Relaxed structures: Pm-3m Mg3NF3(100) on P63/mmc MoTe2(0001)

3 cells of Mg3NF3(100) on 5 of MoTe2(0001), with [011] along [1-100]; the film is strained by +3.9% and −0.1% in the plane and −0.7% along its normal. The learned potential PET-MAD placed the film on the substrate, for up to three pairs of terminations. DFT then relaxed up to 6 Å on each side of the interface, with the rest of the substrate held and the rest of the film rigid, and the same atoms of each slab alone.

The strained slab of Pm-3m Mg3NF3(100) alone (45 F, 45 Mg and 15 N atoms), relaxed in r2SCAN+rVV10:
105
Lattice="0 6.1415 0 -8.8645 -3.0708 0 0 0 32" pbc="T T F"
F -8.359 -2.574 6.553
F -5.404 0.496 6.553
F -2.449 3.567 6.553
Mg -6.882 -1.039 6.723
Mg -3.927 -1.038 6.724
N -8.359 0.497 6.738
N -2.449 0.497 6.738
Mg -6.882 2.033 6.723
Mg -3.927 2.032 6.724
Mg -0.972 2.032 6.724
N -5.404 3.568 6.738
Mg -0.972 5.102 6.724
F -6.881 -1.04 8.814
F -3.926 -1.038 8.814
Mg -8.358 0.497 8.818
Mg -2.448 0.497 8.818
F -6.881 2.033 8.814
F -3.926 2.032 8.814
F -0.971 2.032 8.814
Mg -5.403 3.568 8.818
F -0.971 5.103 8.814
F -8.357 -2.573 10.896
Mg -6.88 -1.038 10.9
Mg -3.925 -1.038 10.9
N -8.357 0.498 10.899
F -5.402 0.498 10.898
N -2.447 0.497 10.899
Mg -6.879 2.033 10.9
Mg -3.925 2.033 10.9
Mg -0.97 2.033 10.9
N -5.402 3.568 10.899
F -2.447 3.568 10.897
Mg -0.97 5.104 10.9
F -6.878 -1.037 12.98
F -3.923 -1.037 12.98
Mg -8.355 0.498 12.98
Mg -2.445 0.498 12.98
F -6.878 2.034 12.98
F -3.923 2.033 12.98
F -0.968 2.034 12.98
Mg -5.4 3.569 12.98
F -0.968 5.104 12.98
F -8.355 -2.573 15.056
Mg -6.878 -1.037 15.056
Mg -3.923 -1.037 15.056
N -8.355 0.498 15.056
F -5.4 0.498 15.056
N -2.445 0.498 15.056
Mg -6.878 2.034 15.056
Mg -3.923 2.033 15.056
Mg -0.968 2.034 15.056
N -5.4 3.569 15.056
F -2.445 3.569 15.056
Mg -0.968 5.104 15.056
F -6.878 -1.037 17.131
F -3.923 -1.037 17.131
Mg -8.355 0.498 17.131
Mg -2.445 0.498 17.131
F -6.878 2.034 17.131
F -3.923 2.033 17.131
F -0.968 2.034 17.131
Mg -5.4 3.569 17.131
F -0.968 5.104 17.131
F -8.355 -2.573 19.207
Mg -6.878 -1.037 19.207
Mg -3.923 -1.037 19.207
N -8.355 0.498 19.207
F -5.4 0.498 19.207
N -2.445 0.498 19.207
Mg -6.878 2.034 19.207
Mg -3.923 2.033 19.207
Mg -0.968 2.034 19.207
N -5.4 3.569 19.207
F -2.445 3.569 19.207
Mg -0.968 5.104 19.207
F -6.881 -1.04 21.283
F -3.925 -1.038 21.283
Mg -8.357 0.497 21.283
Mg -2.447 0.497 21.283
F -6.88 2.033 21.283
F -3.927 2.031 21.283
F -0.97 2.033 21.283
Mg -5.402 3.568 21.283
F -0.972 5.102 21.283
F -8.358 -2.574 23.341
F -5.404 0.497 23.341
F -2.449 3.567 23.341
Mg -6.884 -1.041 23.38
Mg -3.928 -1.037 23.381
N -8.359 0.496 23.355
N -2.449 0.496 23.355
Mg -6.883 2.034 23.381
Mg -3.929 2.03 23.38
Mg -0.973 2.034 23.381
N -5.404 3.567 23.355
Mg -0.974 5.101 23.38
Mg -8.359 0.495 25.388
Mg -2.449 0.495 25.388
Mg -5.404 3.566 25.388
F -6.882 -1.037 25.457
F -3.931 -1.036 25.457
F -6.886 2.035 25.457
F -3.927 2.034 25.457
F -0.976 2.035 25.457
F -0.973 5.104 25.457

The interface (45 F, 45 Mg, 20 Mo, 15 N and 40 Te atoms), relaxed in r2SCAN+rVV10:
165
Lattice="0 6.1415 0 -8.8645 -3.0708 0 0 0 60.48" pbc="T T F"
Te -7.097 -2.047 6.85
Te -5.324 1.024 6.85
Te -1.778 1.024 6.85
Te -3.551 4.094 6.85
Te -0.005 4.094 6.85
Mo -5.326 -1.023 8.64
Mo -7.099 2.048 8.64
Mo -3.553 2.048 8.64
Mo -0.007 2.048 8.64
Mo -1.78 5.119 8.64
Te -7.098 -2.047 10.434
Te -5.325 1.024 10.434
Te -1.779 1.024 10.434
Te -3.552 4.094 10.434
Te -0.006 4.094 10.434
Te -5.319 -1.024 13.911
Te -7.092 2.047 13.911
Te -3.546 2.047 13.911
Te 0 2.047 13.911
Te -1.773 5.118 13.911
Mo -7.092 -2.047 15.707
Mo -5.319 1.024 15.707
Mo -1.773 1.024 15.707
Mo -3.546 4.094 15.707
Mo 0 4.094 15.707
Te -5.319 -1.024 17.502
Te -7.092 2.047 17.502
Te -3.546 2.047 17.502
Te 0 2.047 17.502
Te -1.773 5.118 17.502
Te -7.092 -2.047 21.031
Te -5.319 1.024 21.031
Te -1.773 1.024 21.031
Te -3.546 4.094 21.031
Te 0 4.094 21.031
Mo -5.319 -1.024 22.826
Mo -7.092 2.047 22.826
Mo -3.546 2.047 22.826
Mo 0 2.047 22.826
Mo -1.773 5.118 22.826
Te -7.092 -2.047 24.622
Te -5.319 1.024 24.622
Te -1.773 1.024 24.622
Te -3.546 4.094 24.622
Te 0 4.094 24.622
Te -8.85 -0.966 28.149
Te -5.306 -0.976 28.134
Te -7.077 2.102 28.149
Te -3.531 2.095 28.118
Te -1.758 5.165 28.138
Mo -7.072 -1.988 29.942
Mo -8.854 1.083 29.946
Mo -5.285 1.075 29.924
Mo -1.777 1.078 29.925
Mo -3.535 4.133 29.922
Te -5.293 -0.964 31.724
Te -7.051 2.1 31.713
Te -3.53 2.099 31.741
Te -0.005 2.098 31.711
Te -1.775 5.178 31.721
F -7.855 -2.434 34.727
F -7.86 0.632 34.727
F -4.896 0.644 34.711
F -1.961 0.649 34.715
F -4.891 3.693 34.712
F -1.964 3.689 34.717
Mg -3.424 -0.9 34.8
Mg -6.394 2.169 34.793
Mg -0.464 2.169 34.794
Mg -7.859 -2.433 36.808
F -6.379 -0.899 36.833
N -3.427 -0.898 36.828
Mg -7.859 0.637 36.808
Mg -4.904 0.639 36.803
Mg -1.949 0.639 36.806
N -6.381 2.172 36.828
F -3.427 2.172 36.832
N -0.472 2.172 36.83
Mg -4.904 3.706 36.804
Mg -1.949 3.706 36.807
F -0.473 5.243 36.836
F -7.858 -2.432 38.897
Mg -3.427 -0.896 38.9
F -7.859 0.64 38.897
F -4.903 0.639 38.896
F -1.949 0.639 38.897
Mg -6.38 2.174 38.901
Mg -0.472 2.175 38.901
F -4.903 3.711 38.896
F -1.949 3.711 38.897
Mg -7.858 -2.429 40.979
F -6.38 -0.894 40.979
N -3.426 -0.894 40.979
Mg -7.858 0.642 40.979
Mg -4.903 0.642 40.979
Mg -1.948 0.642 40.979
N -6.38 2.177 40.979
F -3.426 2.177 40.979
N -0.471 2.177 40.979
Mg -4.903 3.712 40.979
Mg -1.948 3.712 40.979
F -0.471 5.248 40.979
F -7.858 -2.429 43.054
Mg -3.426 -0.894 43.054
F -7.858 0.642 43.054
F -4.903 0.642 43.054
F -1.948 0.642 43.054
Mg -6.38 2.177 43.054
Mg -0.471 2.177 43.054
F -4.903 3.712 43.054
F -1.948 3.712 43.054
Mg -7.858 -2.429 45.129
F -6.38 -0.894 45.129
N -3.426 -0.894 45.129
Mg -7.858 0.642 45.129
Mg -4.903 0.642 45.129
Mg -1.948 0.642 45.129
N -6.38 2.177 45.129
F -3.426 2.177 45.129
N -0.471 2.177 45.129
Mg -4.903 3.712 45.129
Mg -1.948 3.712 45.129
F -0.471 5.248 45.129
F -7.858 -2.429 47.205
Mg -3.426 -0.894 47.205
F -7.858 0.642 47.205
F -4.903 0.642 47.205
F -1.948 0.642 47.205
Mg -6.38 2.177 47.205
Mg -0.471 2.177 47.205
F -4.903 3.712 47.205
F -1.948 3.712 47.205
Mg -7.859 -2.429 49.287
F -6.382 -0.894 49.278
N -3.426 -0.894 49.279
Mg -7.858 0.641 49.288
Mg -4.904 0.642 49.287
Mg -1.949 0.641 49.288
N -6.381 2.176 49.279
F -3.427 2.177 49.278
N -0.471 2.176 49.279
Mg -4.903 3.712 49.288
Mg -1.949 3.712 49.287
F -0.472 5.247 49.278
F -7.861 -2.434 51.363
Mg -3.431 -0.895 51.368
F -7.861 0.642 51.362
F -4.906 0.637 51.363
F -1.951 0.642 51.362
Mg -6.386 2.175 51.368
Mg -0.476 2.175 51.368
F -4.906 3.712 51.362
F -1.952 3.708 51.363
N -3.431 -0.896 53.448
N -6.386 2.174 53.448
N -0.476 2.174 53.448
Mg -7.864 -2.432 53.469
Mg -7.864 0.641 53.471
Mg -4.909 0.639 53.469
Mg -1.954 0.641 53.471
Mg -4.909 3.711 53.471
Mg -1.954 3.71 53.469
F -6.387 -0.897 53.644
F -3.432 2.174 53.644
F -0.477 5.245 53.644

The strained slab of Pm-3m Mg3NF3(100) alone (45 F, 45 Mg and 15 N atoms), relaxed in r2SCAN+rVV10:
105
Lattice="0 6.1415 0 -8.8645 -3.0708 0 0 0 32" pbc="T T F"
F -7.86 -2.419 6.525
F -7.857 0.652 6.525
F -4.906 0.651 6.525
F -1.946 0.651 6.525
F -4.903 3.723 6.525
F -1.95 3.724 6.525
Mg -3.426 -0.882 6.62
Mg -6.381 2.188 6.62
Mg -0.471 2.188 6.62
Mg -7.858 -2.418 8.62
F -6.38 -0.882 8.646
N -3.425 -0.882 8.642
Mg -7.858 0.653 8.62
Mg -4.903 0.653 8.62
Mg -1.948 0.653 8.62
N -6.38 2.188 8.642
F -3.426 2.189 8.646
N -0.47 2.188 8.642
Mg -4.903 3.724 8.62
Mg -1.948 3.724 8.62
F -0.471 5.259 8.646
F -7.857 -2.418 10.709
Mg -3.425 -0.882 10.716
F -7.857 0.654 10.709
F -4.902 0.653 10.709
F -1.947 0.653 10.709
Mg -6.379 2.189 10.716
Mg -0.47 2.189 10.716
F -4.902 3.724 10.709
F -1.947 3.724 10.709
Mg -7.855 -2.417 12.792
F -6.378 -0.881 12.792
N -3.423 -0.881 12.792
Mg -7.855 0.654 12.792
Mg -4.901 0.654 12.792
Mg -1.946 0.654 12.792
N -6.378 2.189 12.792
F -3.423 2.189 12.792
N -0.468 2.189 12.792
Mg -4.901 3.725 12.792
Mg -1.946 3.725 12.792
F -0.468 5.26 12.792
F -7.855 -2.417 14.868
Mg -3.423 -0.881 14.868
F -7.855 0.654 14.868
F -4.901 0.654 14.868
F -1.946 0.654 14.868
Mg -6.378 2.189 14.868
Mg -0.468 2.189 14.868
F -4.901 3.725 14.868
F -1.946 3.725 14.868
Mg -7.855 -2.417 16.943
F -6.378 -0.881 16.943
N -3.423 -0.881 16.943
Mg -7.855 0.654 16.943
Mg -4.901 0.654 16.943
Mg -1.946 0.654 16.943
N -6.378 2.189 16.943
F -3.423 2.189 16.943
N -0.468 2.189 16.943
Mg -4.901 3.725 16.943
Mg -1.946 3.725 16.943
F -0.468 5.26 16.943
F -7.855 -2.417 19.018
Mg -3.423 -0.881 19.018
F -7.855 0.654 19.018
F -4.901 0.654 19.018
F -1.946 0.654 19.018
Mg -6.378 2.189 19.018
Mg -0.468 2.189 19.018
F -4.901 3.725 19.018
F -1.946 3.725 19.018
Mg -7.856 -2.417 21.101
F -6.379 -0.882 21.091
N -3.424 -0.882 21.093
Mg -7.856 0.653 21.101
Mg -4.901 0.654 21.101
Mg -1.946 0.653 21.101
N -6.379 2.189 21.093
F -3.425 2.189 21.091
N -0.469 2.189 21.093
Mg -4.901 3.724 21.101
Mg -1.946 3.725 21.101
F -0.47 5.26 21.091
F -7.859 -2.422 23.176
Mg -3.428 -0.883 23.182
F -4.904 0.649 23.176
F -7.859 0.654 23.176
F -1.949 0.654 23.176
Mg -6.383 2.187 23.182
Mg -0.473 2.188 23.182
F -4.904 3.725 23.176
F -1.949 3.72 23.176
Mg -7.861 -2.42 25.283
N -3.428 -0.884 25.262
Mg -7.861 0.653 25.284
Mg -4.907 0.651 25.283
Mg -1.952 0.653 25.284
N -6.383 2.187 25.262
N -0.473 2.187 25.262
Mg -4.906 3.724 25.284
Mg -1.952 3.722 25.283
F -6.384 -0.884 25.458
F -3.43 2.186 25.458
F -0.475 5.257 25.458
